Relaxed structures: P4/nmm SrHBr(001) on Pm-3m BaSnO3(100)

5 cells of SrHBr(001) on 5 of BaSnO3(100), with [1-20] along [012]; the film is strained by −2.1% and −2.1% in the plane and +3.1% along its normal. The learned potential PET-MAD placed the film on the substrate, for up to three pairs of terminations. DFT then relaxed up to 6 Å on each side of the interface, with the rest of the substrate held and the rest of the film rigid, and the same atoms of each slab alone.

The interface (25 Ba, 30 Br, 30 H, 75 O, 25 Sn and 30 Sr atoms), relaxed in r2SCAN+rVV10:
215
Lattice="4.1233 8.2465 0 -8.2465 4.1233 0 0 0 56" pbc="T T F"
O -2.065 2.06 7.124
O -6.188 6.183 7.124
O -2.065 6.183 7.124
O 2.059 6.183 7.124
O -2.065 10.307 7.124
Ba -8.245 4.122 7.248
Ba -4.122 4.122 7.248
Ba 0.001 4.122 7.248
Ba -4.122 8.245 7.248
Ba 0.001 8.245 7.248
Sn -2.063 2.059 9.163
O 0 2.06 9.185
O -6.184 4.122 9.185
O -2.061 4.122 9.185
Sn -6.186 6.183 9.163
O -4.123 6.183 9.185
Sn -2.063 6.183 9.163
O 0 6.183 9.185
Sn 2.061 6.183 9.163
O -6.184 8.245 9.185
O -2.061 8.245 9.185
O 2.062 8.245 9.185
O -4.123 10.307 9.185
Sn -2.063 10.306 9.163
O 0 10.307 9.185
O -2.063 2.062 11.234
O -6.186 6.185 11.234
O -2.063 6.185 11.234
O 2.061 6.185 11.234
O -2.063 10.309 11.234
Ba -4.126 4.12 11.263
Ba -0.003 4.12 11.263
Ba -4.126 8.244 11.263
Ba -0.002 8.244 11.263
Ba 4.121 8.244 11.263
O -4.123 2.062 13.297
Sn -2.062 2.062 13.297
O 0 2.062 13.297
O -6.185 4.123 13.297
O -2.062 4.123 13.297
O 2.062 4.123 13.297
Sn -6.185 6.185 13.297
O -4.123 6.185 13.297
Sn -2.062 6.185 13.297
O 0 6.185 13.297
Sn 2.062 6.185 13.297
O -2.062 8.247 13.297
O 2.062 8.246 13.297
O -4.123 10.308 13.297
Sn -2.062 10.308 13.297
Ba 0 0 15.359
O -2.062 2.062 15.359
Ba -4.123 4.123 15.359
Ba 0 4.123 15.359
O -6.185 6.185 15.359
O -2.062 6.185 15.359
O 2.062 6.185 15.359
Ba -4.123 8.246 15.359
Ba 0 8.246 15.359
O -2.062 10.308 15.359
O -4.123 2.062 17.421
Sn -2.062 2.062 17.421
O 0 2.062 17.421
O -6.185 4.123 17.421
O -2.062 4.123 17.421
O 2.062 4.123 17.421
Sn -6.185 6.185 17.421
O -4.123 6.185 17.421
Sn -2.062 6.185 17.421
O 0 6.185 17.421
Sn 2.062 6.185 17.421
O -2.062 8.247 17.421
O 2.062 8.246 17.421
O -4.123 10.308 17.421
Sn -2.062 10.308 17.421
Ba 0 0 19.482
O -2.062 2.062 19.482
Ba -4.123 4.123 19.482
Ba 0 4.123 19.482
O -6.185 6.185 19.482
O -2.062 6.185 19.482
O 2.062 6.185 19.482
Ba -4.123 8.246 19.482
Ba 0 8.246 19.482
O -2.062 10.308 19.482
O -4.118 2.059 21.533
Sn -2.061 2.063 21.534
O -0.004 2.064 21.531
O -6.184 4.126 21.542
O -2.057 4.127 21.547
O 2.06 4.128 21.534
Sn -6.188 6.189 21.53
Sn -2.058 6.186 21.542
O 0.001 6.184 21.544
Sn 2.058 6.183 21.544
O -2.062 8.241 21.533
O -4.129 10.309 21.548
Sn -2.06 10.306 21.525
O -4.12 6.186 21.554
O 2.058 8.243 21.554
O -2.049 2.071 23.594
Ba -4.11 4.132 23.62
O -6.209 6.233 23.575
O -2.018 6.183 23.625
O 2.02 6.169 23.631
Ba -4.126 8.246 23.641
Ba 0.005 8.236 23.65
Ba 4.109 8.244 23.624
O -2.053 10.273 23.557
Ba -0.002 4.133 23.66
O -6.184 4.121 25.485
O -0.002 2.036 25.631
O -4.126 2.086 25.57
Sn -2.065 2.063 25.61
Sn -6.191 6.175 25.582
O -4.136 6.175 25.589
O -2.06 8.264 25.634
O -4.107 10.317 25.579
Sn -2.056 10.316 25.555
O -2.086 4.123 25.688
Sn -2.067 6.195 25.658
Sn 2.07 6.18 25.668
O -6.176 8.231 25.7
O 2.073 8.251 25.666
O -0.001 6.192 25.798
Br 2.85 6.013 28.617
Br -2.819 6.783 28.622
Br -0.385 3.512 28.698
Br -6.163 4.364 28.694
Br 0.437 9.304 28.692
Sr -0.808 0.649 29.904
Sr -3.265 3.925 29.902
Sr 0.018 6.403 29.887
Sr -5.766 7.236 29.91
Sr -2.441 9.704 29.924
H 0.851 1.871 31.299
H -2.041 2.284 31.302
H -4.933 2.699 31.292
H 1.273 4.768 31.288
H -1.632 5.181 31.293
H -4.502 5.597 31.279
H 1.676 7.634 31.287
H -1.228 8.052 31.283
H -4.101 8.472 31.253
H -3.703 11.341 31.271
Sr -0.392 3.525 32.653
Sr -6.162 4.349 32.659
Sr 2.903 5.999 32.683
Sr -2.863 6.816 32.68
Sr 0.437 9.291 32.657
Br -0.803 0.636 33.868
Br -3.277 3.935 33.868
Br 0.021 6.409 33.868
Br -5.751 7.233 33.868
Br -2.453 9.707 33.868
Br -0.39 3.522 36.118
Br -6.162 4.346 36.118
Br 2.909 5.996 36.118
Br -2.864 6.82 36.118
Br 0.435 9.294 36.118
Sr -0.803 0.635 37.33
Sr -3.277 3.934 37.33
Sr 0.022 6.408 37.33
Sr -5.751 7.232 37.33
Sr -2.452 9.706 37.33
H 0.846 1.872 38.728
H -2.042 2.285 38.729
H -4.927 2.696 38.728
H 1.257 4.759 38.729
H -1.628 5.17 38.728
H -4.516 5.583 38.729
H 1.671 7.644 38.728
H -1.217 8.057 38.729
H -4.102 8.469 38.728
H -3.691 11.356 38.729
Sr -0.391 3.523 40.126
Sr -6.163 4.347 40.126
Sr 2.908 5.996 40.126
Sr -2.865 6.821 40.126
Sr 0.434 9.295 40.126
Br -0.803 0.636 41.338
Br -3.277 3.935 41.338
Br 0.021 6.409 41.338
Br -5.751 7.233 41.338
Br -2.453 9.707 41.338
Br -0.39 3.522 43.588
Br -6.162 4.346 43.588
Br 2.909 5.996 43.588
Br -2.864 6.82 43.588
Br 0.435 9.294 43.588
Sr -0.808 0.637 44.814
Sr -3.282 3.935 44.814
Sr 0.017 6.409 44.814
Sr -5.756 7.234 44.814
Sr -2.457 9.708 44.814
H 0.841 1.873 46.201
H -2.042 2.287 46.201
H -4.931 2.697 46.201
H 1.257 4.76 46.201
H -1.633 5.171 46.201
H -4.516 5.585 46.201
H 1.666 7.645 46.201
H -1.217 8.059 46.201
H -4.107 8.47 46.201
H -3.691 11.358 46.201
Sr -0.391 3.525 47.577
Sr -6.163 4.349 47.577
Sr 2.908 5.998 47.577
Sr -2.865 6.823 47.577
Sr 0.434 9.297 47.577
Br -0.803 0.639 48.903
Br -3.277 3.938 48.903
Br 0.022 6.412 48.903
Br -5.751 7.236 48.903
Br -2.452 9.71 48.903

The strained slab of P4/nmm SrHBr(001) alone (30 Br, 30 H and 30 Sr atoms), relaxed in r2SCAN+rVV10:
90
Lattice="4.1233 8.2465 0 -8.2465 4.1233 0 0 0 33.6" pbc="T T F"
Br -0.393 3.525 6.658
Br -6.165 4.349 6.658
Br 2.906 5.998 6.658
Br -2.867 6.823 6.658
Br 0.432 9.297 6.658
Sr -0.805 0.638 7.956
Sr -3.279 3.937 7.956
Sr 0.019 6.411 7.956
Sr -5.753 7.236 7.956
Sr -2.454 9.71 7.956
H 0.844 1.874 9.34
H -2.042 2.287 9.34
H -4.928 2.699 9.34
H 1.256 4.761 9.34
H -1.63 5.173 9.34
H -4.516 5.586 9.34
H 1.669 7.647 9.34
H -1.218 8.06 9.34
H -4.104 8.472 9.34
H -3.692 11.358 9.34
Sr -0.393 3.523 10.729
Sr -6.165 4.348 10.729
Sr 2.906 5.997 10.729
Sr -2.867 6.822 10.729
Sr 0.432 9.296 10.729
Br -0.805 0.636 11.941
Br -3.279 3.935 11.941
Br 0.02 6.409 11.941
Br -5.753 7.234 11.941
Br -2.454 9.708 11.941
Br -0.392 3.522 14.191
Br -6.164 4.347 14.191
Br 2.907 5.996 14.191
Br -2.865 6.821 14.191
Br 0.433 9.294 14.191
Sr -0.804 0.635 15.403
Sr -3.278 3.934 15.403
Sr 0.02 6.408 15.403
Sr -5.752 7.232 15.403
Sr -2.454 9.706 15.403
H 0.844 1.872 16.801
H -2.044 2.285 16.802
H -4.928 2.696 16.801
H 1.255 4.759 16.802
H -1.63 5.17 16.801
H -4.518 5.584 16.802
H 1.669 7.644 16.801
H -1.219 8.058 16.802
H -4.104 8.469 16.801
H -3.693 11.356 16.802
Sr -0.393 3.523 18.2
Sr -6.165 4.347 18.2
Sr 2.906 5.997 18.2
Sr -2.867 6.821 18.2
Sr 0.432 9.295 18.2
Br -0.805 0.636 19.411
Br -3.279 3.935 19.411
Br 0.02 6.409 19.411
Br -5.753 7.234 19.411
Br -2.454 9.708 19.411
Br -0.392 3.522 21.662
Br -6.164 4.347 21.662
Br 2.907 5.996 21.662
Br -2.865 6.821 21.662
Br 0.433 9.294 21.662
Sr -0.81 0.637 22.887
Sr -3.284 3.936 22.887
Sr 0.015 6.409 22.887
Sr -5.758 7.234 22.887
Sr -2.459 9.708 22.887
H 0.84 1.873 24.274
H -2.043 2.287 24.274
H -4.933 2.697 24.274
H 1.255 4.761 24.274
H -1.634 5.171 24.274
H -4.517 5.585 24.274
H 1.664 7.645 24.274
H -1.219 8.059 24.274
H -4.108 8.47 24.274
H -3.692 11.358 24.274
Sr -0.393 3.525 25.651
Sr -6.165 4.349 25.651
Sr 2.906 5.999 25.651
Sr -2.866 6.823 25.651
Sr 0.432 9.297 25.651
Br -0.805 0.639 26.976
Br -3.279 3.938 26.976
Br 0.02 6.412 26.976
Br -5.753 7.237 26.976
Br -2.454 9.711 26.976

The interface (25 Ba, 30 Br, 30 H, 75 O, 25 Sn and 30 Sr atoms), relaxed in r2SCAN+rVV10:
215
Lattice="4.1233 8.2465 0 -8.2465 4.1233 0 0 0 56" pbc="T T F"
Sn -2.063 2.06 6.977
O -0.001 2.059 6.959
O -6.182 4.122 6.959
O -2.059 4.122 6.959
Sn -6.187 6.184 6.977
O -4.124 6.182 6.959
Sn -2.063 6.184 6.977
O -0.001 6.182 6.959
Sn 2.06 6.184 6.977
O -6.182 8.245 6.959
O -2.059 8.245 6.959
O 2.064 8.245 6.959
O -4.124 10.306 6.959
Sn -2.063 10.307 6.977
O -0.001 10.306 6.959
Ba -4.125 4.12 8.95
Ba -0.002 4.12 8.95
Ba -4.125 8.243 8.95
Ba -0.002 8.243 8.95
Ba 4.122 8.243 8.95
O -2.062 2.061 9.003
O -6.185 6.184 9.003
O -2.062 6.184 9.003
O 2.062 6.184 9.003
O -2.062 10.307 9.003
O -4.123 2.061 11.059
Sn -2.061 2.06 11.065
O 0.001 2.061 11.059
O -6.183 4.122 11.06
O -2.059 4.122 11.06
Sn -6.184 6.183 11.065
O -4.123 6.184 11.059
Sn -2.061 6.183 11.065
O 0.001 6.184 11.059
Sn 2.062 6.183 11.065
O -6.183 8.245 11.06
O -2.059 8.245 11.06
O 2.064 8.245 11.06
O -4.122 10.308 11.059
Sn -2.061 10.306 11.065
Ba 0 0 13.12
O -2.062 2.062 13.12
Ba -4.123 4.123 13.12
Ba 0 4.123 13.12
O -6.185 6.185 13.12
O -2.062 6.185 13.12
O 2.062 6.185 13.12
Ba -4.123 8.246 13.12
Ba 0 8.246 13.12
O -2.062 10.308 13.12
O -4.123 2.062 15.181
Sn -2.062 2.062 15.181
O 0 2.062 15.181
O -6.185 4.123 15.181
O -2.062 4.123 15.181
O 2.062 4.123 15.181
Sn -6.185 6.185 15.181
O -4.123 6.185 15.181
Sn -2.062 6.185 15.181
O 0 6.185 15.181
Sn 2.062 6.185 15.181
O -2.062 8.247 15.181
O 2.062 8.246 15.181
O -4.123 10.308 15.181
Sn -2.062 10.308 15.181
Ba 0 0 17.243
O -2.062 2.062 17.243
Ba -4.123 4.123 17.243
Ba 0 4.123 17.243
O -6.185 6.185 17.243
O -2.062 6.185 17.243
O 2.062 6.185 17.243
Ba -4.123 8.246 17.243
Ba 0 8.246 17.243
O -2.062 10.308 17.243
O -4.123 2.062 19.305
Sn -2.062 2.062 19.305
O 0 2.062 19.305
O -6.185 4.123 19.305
O -2.062 4.123 19.305
O 2.062 4.123 19.305
Sn -6.185 6.185 19.305
O -4.123 6.185 19.305
Sn -2.062 6.185 19.305
O 0 6.185 19.305
Sn 2.062 6.185 19.305
O -2.062 8.247 19.305
O 2.062 8.246 19.305
O -4.123 10.308 19.305
Sn -2.062 10.308 19.305
Ba -0.001 0 21.346
Ba -4.122 4.122 21.344
Ba 0 4.123 21.345
Ba -4.123 8.248 21.341
Ba 0.001 8.248 21.346
O -2.061 2.058 21.37
O -6.194 6.181 21.361
O -2.054 6.182 21.362
O 2.058 6.194 21.365
O -2.057 10.311 21.364
O -4.12 2.065 23.429
O 0.001 2.053 23.426
O -6.184 4.123 23.409
O -2.053 4.123 23.42
O 2.053 4.121 23.394
Sn -6.181 6.184 23.436
O -4.12 6.181 23.383
Sn -2.062 6.189 23.438
O -0.001 6.19 23.416
Sn 2.059 6.181 23.444
O 2.057 8.248 23.436
O -2.056 8.252 23.399
O -4.128 10.315 23.405
Sn -2.064 10.31 23.443
Sn -2.059 2.064 23.453
Ba -4.127 4.12 25.346
Ba -4.121 8.245 25.326
Ba -0.003 0.007 25.353
Ba -0.004 4.125 25.354
Ba 0.008 8.247 25.35
O -2.053 2.07 25.501
O -6.156 6.183 25.468
O -2.072 6.203 25.47
O 2.053 6.16 25.482
O -2.077 10.313 25.479
Br -4.688 2.776 28.714
Br -1.365 5.246 28.711
Br -7.172 6.058 28.707
Br 1.905 7.728 28.695
Br -3.847 8.541 28.773
Sr -1.797 2.358 29.957
Sr 1.498 4.836 30.001
Sr -4.272 5.652 30.016
Sr -0.965 8.129 30.046
Sr -3.446 11.437 30.028
H -0.569 0.711 31.387
H -0.149 3.594 31.382
H -3.031 4.006 31.382
H -5.918 4.42 31.393
H 0.273 6.48 31.395
H -2.622 6.889 31.396
H -5.509 7.307 31.386
H 0.683 9.376 31.389
H -2.207 9.785 31.399
H -5.099 10.194 31.389
Sr -4.676 2.774 32.781
Sr -1.382 5.236 32.773
Sr -7.163 6.073 32.767
Sr 1.917 7.724 32.78
Sr -3.862 8.543 32.783
Br -1.796 2.359 33.977
Br 1.502 4.833 33.977
Br -4.27 5.658 33.977
Br -0.972 8.132 33.977
Br -3.446 11.43 33.977
Br -4.682 2.771 36.227
Br -1.383 5.245 36.227
Br -7.156 6.069 36.227
Br 1.916 7.719 36.227
Br -3.857 8.543 36.227
Sr -1.796 2.358 37.439
Sr 1.503 4.832 37.439
Sr -4.27 5.657 37.439
Sr -0.971 8.13 37.439
Sr -3.445 11.429 37.439
H -0.561 0.709 38.838
H -0.147 3.595 38.837
H -3.035 4.008 38.838
H -5.92 4.419 38.837
H 0.264 6.482 38.838
H -2.621 6.893 38.837
H -5.509 7.306 38.838
H 0.677 9.367 38.837
H -2.211 9.78 38.838
H -5.095 10.192 38.837
Sr -4.683 2.771 40.235
Sr -1.384 5.245 40.235
Sr -7.157 6.07 40.235
Sr 1.914 7.719 40.235
Sr -3.858 8.544 40.235
Br -1.796 2.359 41.447
Br 1.502 4.833 41.447
Br -4.27 5.658 41.447
Br -0.972 8.132 41.447
Br -3.446 11.43 41.447
Br -4.682 2.771 43.697
Br -1.383 5.245 43.697
Br -7.156 6.069 43.697
Br 1.916 7.719 43.697
Br -3.857 8.543 43.697
Sr -1.801 2.36 44.923
Sr 1.497 4.834 44.923
Sr -4.275 5.658 44.923
Sr -0.977 8.132 44.923
Sr -3.451 11.431 44.923
H -0.561 0.711 46.31
H -0.152 3.596 46.31
H -3.035 4.01 46.31
H -5.925 4.42 46.31
H 0.264 6.483 46.31
H -2.626 6.894 46.31
H -5.509 7.308 46.31
H 0.673 9.368 46.31
H -2.21 9.782 46.31
H -5.1 10.193 46.31
Sr -4.683 2.774 47.686
Sr -1.384 5.247 47.686
Sr -7.157 6.072 47.686
Sr 1.915 7.721 47.686
Sr -3.858 8.546 47.686
Br -1.796 2.362 49.012
Br 1.502 4.836 49.012
Br -4.27 5.661 49.012
Br -0.971 8.135 49.012
Br -3.446 11.433 49.012
